Relaxed crystal structures

LaNb2Ge2 (I4/mmm), relaxed in PBEsol:
{"group": "I4/mmm", "cell": {"a": 4.085, "c": 12.133}, "sites": [["La", "2a", 0, 0, 0], ["Nb", "4d", 0, 0.5, 0.25], ["Ge", "4e", 0, 0, 0.3933]]}

Tm2CdGe2 (P4/mbm), relaxed in r2SCAN:
{"group": "P4/mbm", "cell": {"a": 7.195, "c": 4.122}, "sites": [["Tm", "4g", 0.178, 0.678, 0], ["Cd", "2b", 0, 0, 0.5], ["Ge", "4h", 0.3779, 0.8779, 0.5]]}

Hf2CuGe2 (C2/m), relaxed in r2SCAN:
{"group": "C2/m", "cell": {"a": 10.088, "b": 3.846, "c": 9.663, "beta": 117}, "sites": [["Hf", "4i", 0.0113, 0, 0.1766], ["Hf", "4i", 0.193, 0, 0.6082], ["Cu", "4i", 0.2951, 0, 0.1637], ["Ge", "4i", 0.3536, 0, 0.9364], ["Ge", "4i", 0.4667, 0, 0.6114]]}

Ba2AlGe2 (P42/mmc), relaxed in r2SCAN:
{"group": "P4_2/mmc", "cell": {"a": 7.17, "c": 5.656}, "sites": [["Ba", "4j", 0.2751, 0, 0], ["Al", "2f", 0.5, 0.5, 0.25], ["Ge", "4m", 0.1846, 0.5, 0]]}

Hf2CuGe2 (P4/mbm), relaxed in r2SCAN:
{"group": "P4/mbm", "cell": {"a": 6.535, "c": 3.969}, "sites": [["Hf", "4g", 0.1774, 0.6774, 0], ["Cu", "2b", 0, 0, 0.5], ["Ge", "4h", 0.3676, 0.8676, 0.5]]}
